Relaxed structures from a DFT study of these cases:
- W on Al's site in Al3Sc (Pm-3m)
- W on Sc's site in Al3Sc (Pm-3m)

They can include metastable forms and reference structures, such as a clean host or a free molecule. Learned potentials proposed many of the starting structures, and made any amorphous part.

A periodic cell (Al162Sc53W), relaxed in r2SCAN:
216
Lattice="12.2612 0 12.2612 0 12.2612 12.2612 -12.2612 0 12.2612" pbc="T T T"
W 0 0 0
Al -2.006 0 2.006
Al 2.006 0 2.006
Al 0 2.006 2.006
Sc -4.077 0 4.077
Sc 0 0 4.09
Sc 4.077 0 4.077
Sc 0 4.077 4.077
Al -6.131 0 6.131
Al -2.042 0 6.125
Al 2.042 0 6.125
Al 6.131 0 6.131
Al 0 2.042 6.125
Al 0 6.131 6.131
Sc -8.184 0 8.184
Sc -4.088 0 8.173
Sc 0 0 8.171
Sc 4.088 0 8.173
Sc 8.184 0 8.184
Al -2.044 2.044 8.172
Al 2.044 2.044 8.172
Sc 0 4.088 8.173
Sc 0 8.184 8.184
Al -6.136 0 10.219
Al -2.045 0 10.216
Al 2.045 0 10.216
Al 6.136 0 10.219
Al -4.089 2.044 10.217
Al 0 2.045 10.216
Al 4.089 2.044 10.217
Al -2.044 4.089 10.217
Al 2.044 4.089 10.217
Al 0 6.136 10.219
Al -10.255 0 10.255
Al 10.255 0 10.255
Al 0 10.255 10.255
Sc -8.171 0 12.261
Sc -4.09 0 12.261
Sc 0 0 12.261
Sc 4.09 0 12.261
Sc 8.171 0 12.261
Al -10.255 2.006 12.261
Al -6.136 2.042 12.261
Al -2.045 2.045 12.261
Al 2.045 2.045 12.261
Al 6.136 2.042 12.261
Al 10.255 2.006 12.261
Sc -8.184 4.077 12.261
Sc -4.088 4.088 12.261
Sc 0 4.09 12.261
Sc 4.088 4.088 12.261
Sc 8.184 4.077 12.261
Al -6.131 6.131 12.261
Al -2.042 6.136 12.261
Al 2.042 6.136 12.261
Al 6.131 6.131 12.261
Sc -4.077 8.184 12.261
Sc 0 8.171 12.261
Sc 4.077 8.184 12.261
Al -2.006 10.255 12.261
Al 2.006 10.255 12.261
Al -6.136 0 14.303
Al -2.045 0 14.306
Al 2.045 0 14.306
Al 6.136 0 14.303
Al -8.193 2.038 14.299
Al -4.089 2.044 14.305
Al 0 2.045 14.306
Al 4.089 2.044 14.305
Al 8.193 2.038 14.299
Al -10.223 4.068 14.299
Al -6.134 4.089 14.302
Al -2.044 4.089 14.305
Al 2.044 4.089 14.305
Al 6.134 4.089 14.302
Al 10.223 4.068 14.299
Al -8.172 6.127 14.302
Al -4.089 6.134 14.302
Al 0 6.136 14.303
Al 4.089 6.134 14.302
Al 8.172 6.127 14.302
Al -6.127 8.172 14.302
Al -2.038 8.193 14.299
Al 2.038 8.193 14.299
Al 6.127 8.172 14.302
Al -4.068 10.223 14.299
Al 4.068 10.223 14.299
Al 0 10.255 14.267
Sc -4.088 0 16.349
Sc 4.088 0 16.349
Al -10.223 2.038 16.33
Al 10.223 2.038 16.33
Sc -8.182 4.08 16.341
Sc -4.088 4.088 16.349
Sc 0 4.088 16.349
Sc 4.088 4.088 16.349
Sc 8.182 4.08 16.341
Al -6.131 6.131 16.345
Al 6.131 6.131 16.345
Sc -8.173 8.173 16.349
Sc -4.08 8.182 16.341
Sc 0 8.184 16.339
Sc 4.08 8.182 16.341
Sc 8.173 8.173 16.349
Al -2.038 10.223 16.33
Al 2.038 10.223 16.33
Sc 0 0 16.351
Al -6.134 2.041 16.35
Al -2.044 2.044 16.351
Al 2.044 2.044 16.351
Al 6.134 2.041 16.35
Al -10.22 6.127 16.35
Al -2.041 6.134 16.35
Al 2.041 6.134 16.35
Al 10.22 6.127 16.35
Al -6.127 10.22 16.35
Al 6.127 10.22 16.35
Al -2.042 0 18.397
Al 2.042 0 18.397
Al -8.172 2.041 18.388
Al -4.089 2.041 18.396
Al 0 2.042 18.397
Al 4.089 2.041 18.396
Al 8.172 2.041 18.388
Al -10.22 4.089 18.388
Al -6.131 4.083 18.392
Al -2.041 4.089 18.396
Al 2.041 4.089 18.396
Al 6.131 4.083 18.392
Al 10.22 4.089 18.388
Al -8.178 6.131 18.392
Al -4.083 6.131 18.392
Al 0 6.131 18.392
Al 4.083 6.131 18.392
Al 8.178 6.131 18.392
Al -10.22 8.172 18.396
Al -6.131 8.178 18.392
Al -2.041 8.172 18.388
Al 2.041 8.172 18.388
Al 6.131 8.178 18.392
Al 10.22 8.172 18.396
Al -8.172 10.22 18.396
Al -4.089 10.22 18.388
Al 0 10.219 18.386
Al 4.089 10.22 18.388
Al 8.172 10.22 18.396
Sc 0 0 20.432
Al -6.127 2.041 20.433
Al 6.127 2.041 20.433
Sc -8.173 4.088 20.434
Sc -4.08 4.08 20.443
Sc 0 4.077 20.445
Sc 4.08 4.08 20.443
Sc 8.173 4.088 20.434
Al -10.22 6.134 20.433
Al -6.131 6.131 20.439
Al -2.041 6.127 20.433
Al 2.041 6.127 20.433
Al 6.131 6.131 20.439
Al 10.22 6.134 20.433
Sc -8.182 8.182 20.443
Sc -4.088 8.173 20.434
Sc 0 8.173 20.434
Sc 4.088 8.173 20.434
Sc 8.182 8.182 20.443
Al -6.134 10.22 20.433
Al -2.044 10.217 20.433
Al 2.044 10.217 20.433
Al 6.134 10.22 20.433
Al -2.038 2.038 20.454
Al 2.038 2.038 20.454
Al -10.223 10.223 20.454
Al 10.223 10.223 20.454
Al -4.068 2.038 22.485
Al 0 2.006 22.516
Al 4.068 2.038 22.485
Al -6.127 4.089 22.481
Al -2.038 4.068 22.485
Al 2.038 4.068 22.485
Al 6.127 4.089 22.481
Al -8.172 6.134 22.481
Al -4.089 6.127 22.481
Al 0 6.125 22.48
Al 4.089 6.127 22.481
Al 8.172 6.134 22.481
Al -10.223 8.193 22.485
Al -6.134 8.172 22.481
Al -2.044 8.172 22.478
Al 2.044 8.172 22.478
Al 6.134 8.172 22.481
Al 10.223 8.193 22.485
Al -8.193 10.223 22.485
Al -4.089 10.217 22.478
Al 0 10.216 22.478
Al 4.089 10.217 22.478
Al 8.193 10.223 22.485
Sc 0 4.09 24.522
Al -2.042 6.125 24.522
Al 2.042 6.125 24.522
Sc -4.088 8.173 24.522
Sc 0 8.171 24.522
Sc 4.088 8.173 24.522
Al -6.136 10.219 24.522
Al -2.045 10.216 24.522
Al 2.045 10.216 24.522
Al 6.136 10.219 24.522
Al 0 6.125 26.565
Al -2.044 8.172 26.567
Al 2.044 8.172 26.567
Al -4.089 10.217 26.567
Al 0 10.216 26.567
Al 4.089 10.217 26.567
Sc 0 8.173 28.61
Al -2.044 10.217 28.612
Al 2.044 10.217 28.612
Al 0 10.219 30.659

A periodic cell (Al161Sc54W), relaxed in r2SCAN:
216
Lattice="12.2612 0 12.2612 0 12.2612 12.2612 -12.2612 0 12.2612" pbc="T T T"
W 0 2.044 2.044
Sc 0 4.106 4.106
Al -2.05 0.014 6.121
Al 2.05 0.014 6.121
Al 0 2.044 6.136
Al -2.05 4.073 6.121
Al 2.05 4.073 6.121
Al 0 6.133 6.133
Sc -8.177 0.001 8.18
Sc -4.084 0.001 8.168
Sc 0 0.002 8.171
Sc 4.084 0.001 8.168
Sc 8.177 0.001 8.18
Al -6.131 2.044 8.174
Al -2.043 2.044 8.179
Al 2.043 2.044 8.179
Al 6.131 2.044 8.174
Sc -4.084 4.086 8.168
Sc 0 4.085 8.171
Sc 4.084 4.086 8.168
Al -2.043 6.13 8.174
Al 2.043 6.13 8.174
Sc 0 8.174 8.174
Al -10.211 0.014 10.227
Al -6.123 0 10.216
Al -2.041 -0.001 10.215
Al 2.041 -0.001 10.215
Al 6.123 0 10.216
Al 10.211 0.014 10.227
Al -8.176 2.044 10.228
Al -4.083 2.044 10.216
Al 0 2.044 10.219
Al 4.083 2.044 10.216
Al 8.176 2.044 10.228
Al -6.123 4.087 10.216
Al -2.041 4.088 10.215
Al 2.041 4.088 10.215
Al 6.123 4.087 10.216
Al -4.085 6.131 10.217
Al 0 6.132 10.217
Al 4.085 6.131 10.217
Al -2.043 8.174 10.218
Al 2.043 8.174 10.218
Al 0 10.216 10.216
Sc 0 12.243 12.243
Sc -8.159 0 12.261
Sc 8.159 0 12.261
Al -6.123 2.044 12.264
Al -2.04 2.044 12.262
Al 2.04 2.044 12.262
Al 6.123 2.044 12.264
Sc -8.159 4.087 12.261
Sc -4.081 4.088 12.26
Sc 0 4.089 12.259
Sc 4.081 4.088 12.26
Sc 8.159 4.087 12.261
Al -6.123 6.133 12.261
Al -2.041 6.133 12.26
Al 2.041 6.133 12.26
Al 6.123 6.133 12.261
Sc -4.084 8.18 12.262
Sc 0 8.177 12.264
Sc 4.084 8.18 12.262
Al -2.05 10.227 12.276
Al 2.05 10.227 12.276
Al -10.264 2.044 12.35
Al 10.264 2.044 12.35
Al -6.123 0.003 14.305
Al -2.04 0.001 14.305
Al 2.04 0.001 14.305
Al 6.123 0.003 14.305
Al -10.264 0.089 14.305
Al 10.264 0.089 14.305
Al -8.158 2.044 14.305
Al -4.079 2.044 14.305
Al 0 2.044 14.305
Al 4.079 2.044 14.305
Al 8.158 2.044 14.305
Al -10.264 3.998 14.305
Al 10.264 3.998 14.305
Al -6.123 4.085 14.305
Al -2.04 4.086 14.305
Al 2.04 4.086 14.305
Al 6.123 4.085 14.305
Al -8.176 6.121 14.305
Al -4.083 6.133 14.305
Al 0 6.129 14.305
Al 4.083 6.133 14.305
Al 8.176 6.121 14.305
Al -6.131 8.174 14.305
Al -2.043 8.169 14.305
Al 2.043 8.169 14.305
Al 6.131 8.174 14.305
Al 0 10.212 14.305
Sc -8.159 0 16.349
Sc 8.159 0 16.349
Al -10.264 2.044 16.259
Al -6.123 2.044 16.346
Al -2.04 2.044 16.347
Al 2.04 2.044 16.347
Al 6.123 2.044 16.346
Al 10.264 2.044 16.259
Sc -8.159 4.087 16.349
Sc -4.081 4.088 16.35
Sc 4.081 4.088 16.35
Sc 8.159 4.087 16.349
Al -10.211 6.121 16.334
Al -6.123 6.133 16.348
Al -2.041 6.133 16.349
Al 2.041 6.133 16.349
Al 6.123 6.133 16.348
Al 10.211 6.121 16.334
Sc -8.177 8.168 16.347
Sc -4.084 8.18 16.347
Sc 0 8.177 16.346
Sc 4.084 8.18 16.347
Sc 8.177 8.168 16.347
Al -2.05 10.227 16.334
Al 2.05 10.227 16.334
Sc 0 4.089 16.35
Sc 0 12.243 16.367
Al -6.123 0 18.394
Al -2.041 -0.001 18.394
Al 2.041 -0.001 18.394
Al 6.123 0 18.394
Al -8.176 2.044 18.382
Al -4.083 2.044 18.394
Al 0 2.044 18.391
Al 4.083 2.044 18.394
Al 8.176 2.044 18.382
Al -6.123 4.087 18.394
Al -2.041 4.088 18.394
Al 2.041 4.088 18.394
Al 6.123 4.087 18.394
Al -8.172 6.13 18.391
Al -4.085 6.131 18.392
Al 0 6.132 18.393
Al 4.085 6.131 18.392
Al 8.172 6.13 18.391
Al -10.218 8.174 18.391
Al -6.131 8.174 18.391
Al -2.043 8.174 18.391
Al 2.043 8.174 18.391
Al 6.131 8.174 18.391
Al 10.218 8.174 18.391
Al -8.176 10.217 18.392
Al -4.089 10.218 18.391
Al 0 10.216 18.394
Al 4.089 10.218 18.391
Al 8.176 10.217 18.392
Sc 0 0.002 20.438
Al -2.043 2.044 20.43
Al 2.043 2.044 20.43
Sc -4.084 4.086 20.442
Sc 0 4.085 20.438
Sc 4.084 4.086 20.442
Al -6.131 6.13 20.435
Al -2.043 6.13 20.435
Al 2.043 6.13 20.435
Al 6.131 6.13 20.435
Sc -8.174 8.174 20.435
Sc -4.087 8.174 20.435
Sc 0 8.174 20.435
Sc 4.087 8.174 20.435
Sc 8.174 8.174 20.435
Al -10.218 10.218 20.435
Al -6.131 10.218 20.435
Al -2.043 10.218 20.435
Al 2.043 10.218 20.435
Al 6.131 10.218 20.435
Al 10.218 10.218 20.435
Al 0 2.044 22.473
Al -2.05 4.073 22.488
Al 2.05 4.073 22.488
Al -4.089 6.13 22.48
Al 0 6.133 22.477
Al 4.089 6.13 22.48
Al -6.131 8.174 22.48
Al -2.043 8.174 22.479
Al 2.043 8.174 22.479
Al 6.131 8.174 22.48
Al -8.172 10.218 22.48
Al -4.085 10.217 22.478
Al 0 10.217 22.478
Al 4.085 10.217 22.478
Al 8.172 10.218 22.48
Sc 0 4.106 24.504
Al -2.05 6.121 24.537
Al 2.05 6.121 24.537
Sc -4.084 8.168 24.523
Sc 0 8.171 24.525
Sc 4.084 8.168 24.523
Al -6.123 10.216 24.522
Al -2.041 10.215 24.521
Al 2.041 10.215 24.521
Al 6.123 10.216 24.522
Sc -4.081 12.26 24.521
Sc 0 12.259 24.52
Sc 4.081 12.26 24.521
Al 0 6.136 26.566
Al -2.043 8.179 26.566
Al 2.043 8.179 26.566
Al -8.176 10.228 26.566
Al -4.083 10.216 26.566
Al 0 10.219 26.566
Al 4.083 10.216 26.566
Al 8.176 10.228 26.566
Sc 0 8.171 28.607
Al -6.123 10.216 28.61
Al -2.041 10.215 28.611
Al 2.041 10.215 28.611
Al 6.123 10.216 28.61
Sc -4.081 12.26 28.611
Sc 0 12.259 28.611
Sc 4.081 12.26 28.611
Al 0 10.217 30.654
